Relaxed structures from a DFT study of these cases:
- a Ga vacancy with added H near the interface of amorphous Al2O3 on amorphous InGa3Zn2O8
- a Ga vacancy near the interface of amorphous Al2O3 on amorphous InGa3Zn2O8

They can include metastable forms and reference structures, such as a clean host or a free molecule. Learned potentials proposed many of the starting structures, and made any amorphous part.

A periodic cell (Al52Ga29In10O158Zn20, charge -3), relaxed in HSE06:
269
Lattice="11 0 0 0 11 0 0 0 25.3497" pbc="T T T"
Ga 8.361 3.905 0.232
O 7.845 9.313 0.236
O 0.27 9.861 0.284
In 2.523 3.859 0.412
Zn 7.494 0.26 0.692
Zn 3.587 0.634 0.683
O 5.612 7.16 0.757
Ga 9.565 9.042 0.93
Ga 5.531 5.219 0.977
Ga 3.425 7.3 1.024
O 3.672 5.432 1.129
O 5.767 3.152 1.216
O 8.918 5.46 1.166
In 10.951 6.151 1.24
O 1.491 7.675 1.193
O 8.97 2.83 1.61
O 0.312 0.953 1.738
O 2.959 2.262 1.685
Zn 10.916 2.843 1.66
O 3.268 10.079 1.769
Zn 1.422 9.652 1.9
O 8.952 10.496 2.141
O 6.255 0.309 2.199
O 0.716 4.452 2.342
O 9.847 7.756 2.327
Ga 6.016 2.055 2.631
O 5.954 5.485 2.825
Zn 8.267 6.352 2.803
O 3.901 7.775 2.803
Ga 10.254 0.341 3.139
O 7.225 7.945 3.163
Zn 8.681 3.587 3.323
Ga 5.58 7.257 3.407
Ga 2.81 1.98 3.474
Ga 3.818 9.816 3.494
In 7.26 9.963 3.484
O 0.346 9.796 3.589
O 4.635 2.486 3.886
O 0.935 6.711 3.905
O 7.258 2.372 3.95
Zn 4.763 4.532 3.965
Ga 10.676 8.038 3.968
O 2.831 0.311 4.145
Ga 1.248 4.788 4.079
O 9.952 1.799 4.27
O 8.653 5.171 4.328
Zn 2.782 7.102 4.411
O 5.4 9.679 4.398
O 1.725 2.917 4.563
O 3.068 5.168 4.634
O 8.609 10.62 4.944
O 2.953 8.899 5.076
Zn 1.562 10.297 5.137
O 5.084 7.163 5.227
Ga 8.254 1.446 5.25
Ga 5.453 2.386 5.608
O 5.898 4.196 5.646
O 9.92 7.938 5.6
Zn 10.68 2.837 5.843
O 0.468 4.65 5.798
O 6.606 1.073 6.148
Ga 4.625 8.827 6.052
In 7.799 4.931 6.259
O 8.727 2.79 6.513
Zn 4.799 5.78 6.519
In 2.361 3.833 6.569
Zn 10.726 6.301 6.598
O 0.453 10.257 6.65
In 9.061 9.493 6.709
O 4.014 2.45 6.761
O 4.553 10.431 7.032
O 7.04 9.088 7.222
O 0.921 2.352 7.368
O 1.32 7.103 7.359
O 9.209 5.633 7.505
Ga 6.321 10.762 7.542
O 3.456 5.143 7.692
O 6.333 5.926 7.693
Zn 1.501 0.498 7.782
Ga 0.809 8.746 7.775
O 4.227 8.058 7.881
O 8.742 0.168 8.096
Ga 4.448 1.982 8.483
In 8.056 2.189 8.521
O 10.078 8.796 8.482
O 6.131 1.238 8.727
Zn 2.828 6.723 8.702
Ga 3.873 9.822 8.738
O 2.01 9.665 8.761
O 3.189 0.777 8.927
In 6.182 7.769 8.873
Ga 0.376 2.676 9.159
O 7.243 3.972 9.217
Ga 5.63 4.84 9.162
Zn 8.929 5.081 9.338
O 9.676 3.14 9.517
O 0.229 0.816 9.638
O 1.608 3.887 9.646
O 5.592 9.796 9.573
O 4.518 3.362 9.678
Ga 9.576 10.877 9.777
O 7.837 7.271 10.038
Ga 9.578 7.841 9.992
O 5.039 6.309 10.051
O 10.237 6.188 10.336
Zn 1.912 0.125 10.389
O 1.968 7.17 10.469
O 8.252 0.987 10.572
Zn 6.319 0.33 10.656
Ga 3.021 3.369 10.793
O 9.853 9.458 10.981
In 0.989 5.427 11.216
O 3.043 9.87 11.241
O 2.432 1.756 11.503
In 9.223 2.573 11.675
O 3.002 4.806 11.845
Zn 7.794 6.303 11.831
Zn 4.385 6.19 11.938
Ga 2.242 8.35 11.883
O 0.106 3.504 11.977
O 5.335 1.193 12.087
O 8.405 4.483 12.122
Zn 3.719 0.224 12.509
O 6.118 6.591 12.828
O 10.338 1.114 12.852
Ga 1.122 1.617 12.852
O 8.463 7.935 12.89
Ga 9.88 9.118 12.854
O 3.498 7.631 12.972
O 0.644 8.368 13.031
O 0.534 5.706 13.314
Ga 6.133 2.145 13.437
O 2.021 0.096 13.507
O 8.025 2.155 13.555
Ga 6.753 8.241 13.628
O 6.18 3.96 13.673
Al 0.135 4.071 13.686
O 6.491 10.04 13.737
Al 8.034 4.117 13.818
O 1.309 2.861 14.142
Al 0.675 7.087 14.343
O 9.711 10.083 14.406
Ga 9.458 1.01 14.604
O 9.652 3.917 14.594
Al 5.875 5.529 14.647
Al 3.737 7.49 14.742
O 7.706 5.635 14.774
O 4.141 5.72 14.837
O 5.514 1.469 15.069
O 5.754 7.583 15.092
O 3.337 9.285 15.145
Al 2.011 10.489 15.144
O 2.088 6.828 15.311
Al 6.453 10.901 15.255
O 10.283 7.343 15.388
O 3.233 3.426 15.712
Al 2.72 5.141 15.81
O 8.042 0.448 15.865
Al 1.59 2.57 15.896
Al 8.669 6.601 15.943
Al 9.921 9.055 15.895
O 10.548 1.863 15.967
O 0.665 9.703 16.05
O 2.328 0.947 16.065
O 8.219 8.381 16.058
Al 4.803 2.815 16.155
O 0.847 4.272 16.212
O 5.871 4.214 16.317
Al 9.943 3.584 16.412
O 5.744 9.86 16.474
Al 6.484 8.156 16.717
Al 4.096 9.395 16.736
O 8.156 2.943 16.943
O 9.151 5.187 16.956
Al 7.35 4.554 17.229
O 7.057 6.447 17.171
O 4.267 7.731 17.166
Al 8.066 1.278 17.44
O 2.732 5.367 17.595
O 4.452 1.964 17.653
O 2.958 10.219 17.69
Al 1.193 9.634 17.771
Al 2.818 1.051 17.908
O 1.651 2.51 17.858
Al 1.273 4.375 18.151
Al 3.01 7.009 18.151
O 1.526 7.977 18.239
O 10.292 9.113 18.161
O 6.662 0.648 18.341
O 10.405 3.452 18.258
O 6.899 8.577 18.444
O 9.432 0.819 18.493
Al 0.028 1.8 18.546
O 0.95 0.177 18.642
O 0.236 5.742 18.642
Al 9.557 5.049 18.913
Al 7.392 6.896 18.904
O 7.588 4.789 19.038
Al 10.87 7.45 18.95
O 9.122 6.883 19.126
Al 5.269 1.584 19.194
Al 6.491 10.096 19.339
Al 9.549 10.256 19.351
O 3.542 0.96 19.667
O 4.862 9.389 19.738
O 3.568 6.829 19.811
O 1.981 4.25 20.032
O 6.056 2.954 20.137
O 6.096 6.483 20.083
O 8.046 10.032 20.239
O 0.552 1.873 20.29
Al 1.05 0.137 20.5
Al 6.307 4.739 20.454
O 5.857 0.513 20.643
O 2.213 9.763 20.64
O 9.854 4.709 20.669
O 0.295 7.532 20.682
Al 5.014 7.839 20.661
Al 3.878 10.511 20.678
Al 3.025 5.482 20.783
O 10.5 10.325 20.813
Al 1.399 3.056 21.197
O 4.457 4.623 21.406
Al 6.658 1.887 21.467
Al 0.125 5.841 21.467
Al 1.837 8.136 21.533
O 6.328 8.535 21.733
O 1.878 6.225 21.907
O 3.678 8.173 21.922
Al 7.689 9.538 21.899
O 8.335 2.33 22.009
O 7.284 4.873 22.029
O 2.761 2.443 22.248
Al 8.986 4.226 22.15
O 1.084 0.367 22.314
O 0.476 3.944 22.384
O 4.012 10.941 22.495
Al 4.211 3.39 22.644
Al 10.711 10.142 22.604
O 9.889 6.03 22.749
O 9.181 9.027 22.737
O 7.204 0.035 22.909
O 5.708 2.46 22.857
Al 2.561 0.821 23.043
O 0.903 8.795 23.056
Al 6.649 5.735 23.445
Al 8.497 1.302 23.467
O 5.089 6.38 23.515
Al 9.326 7.445 23.546
Al 4.289 7.894 23.509
Al 5.468 10.777 23.526
O 10.011 0.444 23.899
O 9.321 3.801 23.963
Al 0.09 3.946 24.057
O 7.665 7.063 24.059
O 5.429 9.134 24.204
O 4.091 3.453 24.417
O 2.152 0.541 24.705
O 2.957 7.993 24.67
Al 5.756 2.579 24.77
O 6.68 4.55 24.845
Al 1.124 8.354 24.789
O 5.176 0.841 24.912
O 7.579 1.884 24.877
O 0.967 5.119 25.02
O 10.333 7.669 24.996
O 0.549 2.568 25.072
Al 6.634 8.143 25.061
Al 0.43 0.722 25.218

A periodic cell (Al52Ga29In10O158Zn20, charge +2, net moment 3 μB), relaxed in HSE06:
269
Lattice="11 0 0 0 11 0 0 0 25.3497" pbc="T T T"
Ga 8.388 3.89 0.199
O 7.863 9.375 0.179
O 0.239 9.91 0.187
In 2.534 3.925 0.361
Zn 3.587 0.758 0.618
Zn 7.531 0.333 0.656
O 5.909 7.133 0.801
Ga 5.548 5.111 0.947
Ga 9.571 9.065 0.885
O 3.713 5.515 1.027
Ga 3.193 7.301 0.996
O 5.796 3.163 1.179
O 8.905 5.443 1.175
In 10.902 6.161 1.191
O 1.389 7.735 1.157
O 9.043 2.8 1.552
Zn 0.002 2.884 1.625
O 3.261 10.14 1.611
O 0.372 0.972 1.652
O 2.991 2.365 1.653
Zn 1.398 9.867 1.794
O 8.982 10.527 2.087
O 6.327 0.424 2.169
O 0.744 4.512 2.341
O 9.851 7.778 2.316
Ga 6.037 2.149 2.661
Ga 5.692 7.31 2.677
O 3.943 7.829 2.65
O 5.971 5.467 2.797
Zn 8.335 6.394 2.854
Ga 10.289 0.394 3.039
Zn 8.769 3.592 3.242
O 7.241 7.983 3.261
Ga 3.798 9.974 3.318
In 7.313 10.02 3.405
Ga 2.893 2.145 3.452
O 0.369 9.867 3.516
O 4.69 2.629 3.923
O 1.068 6.78 3.893
Ga 10.79 8.091 3.899
O 2.837 0.443 4.023
O 7.288 2.47 3.995
Ga 1.282 4.881 4.081
O 9.998 1.806 4.199
O 5.393 9.962 4.243
Zn 4.954 4.857 4.289
O 8.768 5.149 4.297
Zn 2.95 7.151 4.359
O 1.733 2.975 4.564
O 3.104 5.187 4.753
O 2.945 9.044 4.862
O 8.602 10.636 4.938
Zn 1.571 10.432 5.026
Ga 8.322 1.465 5.196
O 4.911 7.285 5.291
Ga 5.524 2.45 5.605
O 10.081 8.007 5.572
Zn 10.85 2.815 5.73
Ga 4.664 9.053 5.674
O 0.524 4.695 5.823
O 5.973 4.239 5.888
O 6.653 1.109 6.174
In 7.942 4.785 6.185
O 8.886 2.753 6.466
In 2.488 3.899 6.5
Zn 10.726 6.328 6.531
O 0.575 10.297 6.623
In 9.113 9.51 6.656
O 4.078 2.442 6.797
Zn 4.574 6.539 6.948
O 4.559 10.161 7.114
O 7.12 9.128 7.265
O 1.019 2.408 7.388
O 1.353 7.05 7.398
O 9.134 5.784 7.464
Ga 6.299 10.755 7.455
Zn 1.566 0.532 7.743
Ga 0.851 8.746 7.672
O 3.627 5.088 7.859
O 6.17 6.136 8.014
O 8.855 0.151 8.104
In 8.085 2.096 8.405
O 10.12 8.727 8.4
Ga 4.448 1.843 8.495
O 4.151 7.825 8.534
Ga 5.417 4.559 8.565
O 6.136 1.13 8.728
O 7.136 3.886 8.678
O 3.197 0.635 8.91
Zn 2.591 6.642 8.865
In 6.34 7.969 8.926
O 1.942 9.554 8.861
Ga 3.834 9.646 8.902
Ga 0.332 2.707 9.107
Zn 8.823 5.033 9.184
O 9.617 3.187 9.51
O 0.214 0.876 9.668
O 4.503 3.272 9.679
O 5.573 9.76 9.711
O 1.542 3.909 9.761
Ga 9.604 10.913 9.801
Ga 9.606 7.855 9.901
O 7.852 7.397 10.185
Zn 1.843 -0.001 10.335
O 10.063 6.151 10.478
Zn 6.347 0.281 10.636
O 8.243 0.984 10.582
O 1.893 6.929 10.663
Ga 2.995 3.266 10.778
O 5.145 6.256 10.983
O 9.934 9.451 10.961
O 3.029 9.734 11.23
In 0.845 5.25 11.326
O 2.37 1.64 11.435
In 9.156 2.549 11.694
Zn 8.455 6.3 11.828
Ga 2.211 8.25 11.863
O 5.733 6.226 12.016
O 5.298 1.036 12.089
O 10.973 3.449 12.133
O 8.204 4.441 12.134
O 2.972 4.498 12.085
Zn 3.632 0.175 12.437
O 10.262 0.958 12.834
Ga 1.027 1.548 12.762
Ga 10.003 9.227 12.826
O 8.592 7.908 12.99
O 0.688 8.35 13.041
O 3.603 7.711 13.077
O 1.958 0.033 13.448
Ga 6.148 1.885 13.433
O 0.427 5.675 13.358
Zn 4.108 4.31 13.547
O 7.999 2.122 13.612
O 5.958 3.716 13.65
Al 7.82 4.069 13.82
Al 0.125 4.038 13.924
O 6.714 10.224 13.907
O 1.313 2.73 14.069
Ga 7.287 8.55 14.11
Al 0.665 7.081 14.327
O 9.687 10.007 14.473
Ga 9.443 0.953 14.614
O 9.49 3.974 14.631
O 7.54 5.655 14.715
O 4.25 5.761 14.948
Al 3.797 7.557 14.943
O 5.841 7.653 15.024
O 3.429 9.363 15.102
Al 2.056 10.521 15.097
O 5.524 1.447 15.162
O 2.126 6.815 15.211
O 10.335 7.324 15.446
Al 6.499 10.991 15.45
O 3.299 3.489 15.478
Al 5.927 5.801 15.549
Al 1.536 2.535 15.816
O 0.838 4.317 15.831
Al 2.556 5.137 15.805
Al 8.777 6.485 15.763
O 10.552 1.901 15.922
O 8.185 8.274 15.914
O 8.124 0.421 15.984
O 2.364 0.977 16.031
Al 10.026 9.053 16.006
O 0.752 9.695 16.002
Al 4.788 2.79 16.149
Al 9.828 3.547 16.401
O 5.87 4.185 16.445
O 5.78 9.829 16.536
Al 4.113 9.439 16.746
Al 6.55 8.21 16.776
O 9.032 5.184 16.934
O 4.121 7.692 16.947
O 8.138 2.902 17.011
O 6.777 6.406 17.126
Al 7.358 4.446 17.38
Al 8.064 1.256 17.541
O 2.659 5.343 17.549
O 4.396 2.02 17.653
O 1.645 2.605 17.744
Al 1.24 9.678 17.73
O 2.973 10.246 17.667
Al 2.786 1.081 17.899
O 10.235 9.163 17.995
Al 2.937 7.003 18.107
O 10.425 3.503 18.183
O 1.483 8.003 18.173
O 6.61 0.636 18.313
Al 1.3 4.368 18.313
O 0.984 0.243 18.548
O 9.466 0.87 18.516
Al 0.03 1.839 18.516
O 0.23 5.759 18.547
O 6.945 8.545 18.46
Al 9.575 5.089 18.921
Al 7.357 6.846 18.945
Al 10.861 7.456 18.909
O 9.107 6.904 19.017
O 7.589 4.849 19.082
Al 5.226 1.598 19.192
Al 9.565 10.281 19.309
Al 6.471 10.086 19.394
O 3.493 0.978 19.646
O 4.81 9.383 19.605
O 3.556 6.829 19.723
O 2.001 4.278 20.029
O 6.053 2.951 20.106
O 6.051 6.481 20.09
O 0.601 1.923 20.218
O 8.074 10.115 20.188
Al 1.102 0.171 20.441
Al 6.226 4.735 20.526
O 5.806 0.496 20.598
O 9.877 4.73 20.638
O 0.293 7.517 20.621
Al 4.997 7.875 20.613
O 2.221 9.76 20.562
Al 3.888 10.513 20.641
O 10.566 10.32 20.717
Al 3.044 5.534 20.788
Al 1.425 3.061 21.209
O 4.465 4.653 21.395
Al 6.662 1.852 21.454
Al 0.15 5.842 21.488
Al 1.824 8.169 21.497
O 6.334 8.671 21.552
O 8.339 2.374 21.933
O 1.894 6.277 21.885
O 3.691 8.174 21.874
Al 7.715 9.614 21.854
O 7.272 4.902 22.014
Al 8.964 4.245 22.113
O 1.113 0.412 22.232
O 2.792 2.466 22.22
O 0.527 4.015 22.349
Al 10.726 10.195 22.539
O 4.016 10.934 22.451
Al 4.227 3.41 22.641
O 9.892 6.047 22.72
O 9.198 9.082 22.664
O 7.199 0.118 22.822
O 5.716 2.482 22.813
Al 2.584 0.836 22.999
O 0.893 8.832 22.989
Al 8.532 1.384 23.413
Al 6.66 5.757 23.445
O 5.109 6.431 23.547
Al 9.341 7.492 23.472
Al 4.259 7.914 23.495
Al 5.471 10.793 23.494
O 10.038 0.51 23.799
O 9.336 3.799 23.904
O 7.681 7.118 23.944
Al 0.1 3.999 24.019
O 5.447 9.134 24.142
O 4.123 3.491 24.4
O 2.152 0.583 24.647
O 2.911 8.017 24.632
Al 5.791 2.592 24.726
Al 1.073 8.404 24.735
O 7.604 1.932 24.824
O 6.709 4.551 24.803
O 5.194 0.868 24.863
O 10.307 7.701 24.945
O 0.578 2.625 25.02
O 0.971 5.177 24.985
Al 6.698 8.183 24.976
Al 0.431 0.781 25.128

A periodic cell (Al52Ga29In10O158Zn20, charge +3, net moment 2 μB), relaxed in HSE06:
269
Lattice="11 0 0 0 11 0 0 0 25.3497" pbc="T T T"
Ga 8.406 3.88 0.177
O 7.883 9.383 0.181
O 0.248 9.918 0.19
In 2.537 3.94 0.385
Zn 3.58 0.765 0.633
Zn 7.575 0.354 0.693
O 5.931 7.121 0.827
Ga 9.584 9.071 0.902
Ga 5.559 5.115 0.963
O 3.723 5.522 1.043
Ga 3.196 7.306 1.018
O 8.929 5.433 1.147
O 5.78 3.165 1.18
In 10.919 6.16 1.197
O 1.394 7.739 1.171
O 9.055 2.786 1.524
Zn 0.015 2.883 1.621
O 3.268 10.131 1.605
O 0.377 0.971 1.655
O 2.982 2.367 1.659
Zn 1.402 9.913 1.808
O 8.989 10.537 2.091
O 6.334 0.431 2.173
O 0.775 4.508 2.326
O 9.858 7.777 2.318
Ga 6.033 2.154 2.664
Ga 5.697 7.303 2.716
O 3.952 7.835 2.662
O 5.984 5.46 2.811
Zn 8.346 6.399 2.827
Ga 10.292 0.399 3.053
Zn 8.784 3.587 3.214
O 7.257 7.987 3.258
Ga 3.803 9.962 3.316
In 7.312 10.022 3.411
Ga 2.891 2.142 3.46
O 0.369 9.871 3.522
O 4.689 2.631 3.929
O 1.069 6.777 3.887
Ga 10.795 8.091 3.902
O 2.832 0.433 4.008
O 7.297 2.49 3.977
Ga 1.288 4.88 4.081
O 10.002 1.829 4.187
O 5.396 9.963 4.244
Zn 4.945 4.843 4.281
O 8.802 5.153 4.258
Zn 2.948 7.152 4.37
O 1.735 2.979 4.569
O 3.107 5.193 4.761
O 2.951 9.04 4.871
O 8.612 10.656 4.927
Zn 1.579 10.428 5.034
Ga 8.322 1.484 5.182
O 4.938 7.288 5.269
Ga 5.519 2.465 5.615
O 10.082 8.016 5.573
Zn 10.854 2.823 5.729
Ga 4.67 9.05 5.679
O 0.526 4.704 5.823
O 5.984 4.252 5.883
In 7.961 4.797 6.13
O 6.66 1.129 6.164
O 8.883 2.773 6.453
In 2.484 3.91 6.513
Zn 10.725 6.335 6.529
In 9.116 9.524 6.645
O 0.579 10.307 6.628
O 4.077 2.455 6.804
Zn 4.622 6.51 6.916
O 4.561 10.193 7.095
O 7.119 9.141 7.253
O 1.014 2.417 7.385
O 9.12 5.793 7.442
O 1.336 7.063 7.405
Ga 6.304 10.772 7.434
Zn 1.564 0.546 7.745
Ga 0.85 8.761 7.682
O 3.641 5.099 7.859
O 6.182 6.135 8.037
O 8.854 0.168 8.083
In 8.077 2.106 8.382
O 10.116 8.771 8.414
Ga 4.449 1.85 8.499
O 4.161 7.847 8.469
Ga 5.421 4.568 8.594
O 6.135 1.13 8.721
O 7.128 3.879 8.739
Zn 2.616 6.667 8.832
O 3.192 0.649 8.915
In 6.337 7.983 8.915
O 1.951 9.557 8.871
Ga 3.837 9.664 8.864
Ga 0.326 2.711 9.104
Zn 8.806 5.03 9.154
O 9.607 3.184 9.494
O 0.215 0.878 9.664
O 4.501 3.275 9.69
O 1.546 3.917 9.739
O 5.552 9.758 9.716
Ga 9.609 10.901 9.774
Ga 9.601 7.864 9.894
O 7.846 7.42 10.188
Zn 1.842 0.012 10.343
O 10.058 6.157 10.458
Zn 6.342 0.274 10.629
O 8.243 0.956 10.578
O 1.91 6.955 10.639
Ga 2.988 3.279 10.771
O 5.136 6.287 10.975
O 9.938 9.452 10.966
In 0.859 5.285 11.274
O 3.011 9.759 11.264
O 2.362 1.667 11.456
In 9.125 2.537 11.658
Zn 8.439 6.294 11.796
Ga 2.214 8.259 11.859
O 10.955 3.464 12.041
O 5.731 6.238 12.003
O 5.298 1.041 12.083
O 2.952 4.516 12.078
O 8.222 4.44 12.152
Zn 3.628 0.193 12.444
Ga 1.039 1.592 12.793
Ga 9.998 9.197 12.818
O 10.265 1.034 12.863
O 8.595 7.88 12.997
O 0.694 8.344 13.046
O 3.599 7.705 13.079
O 0.422 5.671 13.345
Ga 6.137 1.899 13.421
O 1.947 0.083 13.465
Zn 4.095 4.335 13.534
O 7.987 2.141 13.622
O 5.941 3.728 13.649
Al 0.015 4.034 13.752
Al 7.808 4.064 13.827
O 6.724 10.218 13.897
O 1.234 2.829 14.108
Ga 7.282 8.54 14.094
Al 0.672 7.07 14.32
O 9.695 10.01 14.451
Ga 9.447 0.965 14.616
O 9.504 4.001 14.646
O 7.538 5.642 14.73
Al 3.791 7.552 14.938
O 4.252 5.761 14.959
O 5.846 7.65 15.023
O 3.412 9.366 15.081
Al 2.038 10.526 15.095
O 5.525 1.445 15.151
O 2.121 6.792 15.22
O 10.347 7.317 15.447
Al 6.511 10.996 15.432
O 3.284 3.487 15.474
Al 5.926 5.798 15.557
Al 8.789 6.474 15.746
Al 1.489 2.533 15.849
Al 2.577 5.13 15.838
O 10.552 1.904 15.944
O 8.193 8.265 15.906
O 8.136 0.42 15.981
O 2.346 0.981 16.027
Al 10.014 9.05 15.979
O 0.739 9.693 16.008
Al 4.785 2.792 16.13
O 0.862 4.306 16.133
Al 9.866 3.568 16.42
O 5.872 4.181 16.449
O 5.79 9.839 16.528
Al 4.118 9.463 16.709
Al 6.554 8.211 16.766
O 4.129 7.718 16.924
O 8.155 2.91 17.002
O 9.049 5.203 16.954
O 6.774 6.405 17.138
Al 7.368 4.447 17.373
Al 8.08 1.264 17.533
O 4.398 2.013 17.63
O 2.706 5.368 17.578
Al 1.244 9.673 17.726
O 2.975 10.241 17.66
O 1.631 2.542 17.788
Al 2.79 1.078 17.893
O 10.219 9.124 18
Al 2.966 7.032 18.089
O 10.402 3.488 18.231
Al 1.265 4.359 18.183
O 1.478 7.993 18.182
O 6.625 0.647 18.316
O 6.966 8.549 18.449
O 9.463 0.85 18.53
Al 0.029 1.823 18.548
O 0.965 0.201 18.581
O 0.228 5.745 18.656
Al 10.834 7.449 18.828
Al 7.357 6.844 18.944
Al 9.557 5.05 18.97
O 7.593 4.837 19.085
O 9.113 6.89 19.091
Al 5.225 1.608 19.167
Al 9.561 10.262 19.318
Al 6.483 10.09 19.366
O 3.5 0.988 19.631
O 4.836 9.377 19.631
O 3.602 6.856 19.693
O 2.004 4.232 19.959
O 6.032 2.951 20.108
O 6.061 6.476 20.095
O 8.066 10.102 20.208
O 0.575 1.888 20.259
Al 1.102 0.144 20.454
Al 6.201 4.734 20.522
O 5.78 0.49 20.588
Al 3.036 5.506 20.639
O 0.28 7.564 20.64
Al 5.006 7.865 20.632
O 2.274 9.774 20.582
Al 3.947 10.558 20.642
O 9.819 4.645 20.699
O 10.589 10.227 20.718
Al 1.471 3.041 21.17
O 4.414 4.662 21.375
Al 6.61 1.836 21.457
Al 0.086 5.691 21.532
O 1.781 6.367 21.611
Al 1.901 8.275 21.559
O 6.326 8.623 21.609
O 8.297 2.312 21.928
O 3.696 8.117 21.915
Al 7.699 9.583 21.872
O 7.23 4.875 22.022
Al 8.845 4.106 22.105
O 1.11 0.378 22.244
O 2.808 2.43 22.198
O 0.657 4.068 22.342
O 4.024 10.911 22.466
Al 4.208 3.421 22.643
Al 10.717 10.184 22.564
O 9.199 9.069 22.669
O 7.171 0.084 22.835
O 5.699 2.495 22.813
O 9.935 6.081 22.756
Al 2.587 0.818 23.005
O 0.908 8.828 23.005
Al 8.495 1.32 23.419
Al 6.66 5.75 23.465
Al 9.341 7.494 23.507
Al 4.286 7.887 23.535
Al 5.46 10.767 23.537
O 5.096 6.385 23.569
O 10.023 0.491 23.793
O 9.348 3.78 23.85
Al 0.112 4.004 23.999
O 7.678 7.112 23.961
O 5.448 9.113 24.187
O 4.105 3.499 24.398
O 2.91 7.995 24.636
O 2.151 0.585 24.651
Al 5.775 2.595 24.733
O 7.596 1.923 24.817
O 6.724 4.536 24.807
Al 1.08 8.407 24.766
O 5.176 0.875 24.867
O 0.561 2.623 24.999
O 0.981 5.18 24.97
O 10.316 7.713 24.964
Al 6.72 8.181 25.017
Al 0.431 0.784 25.131
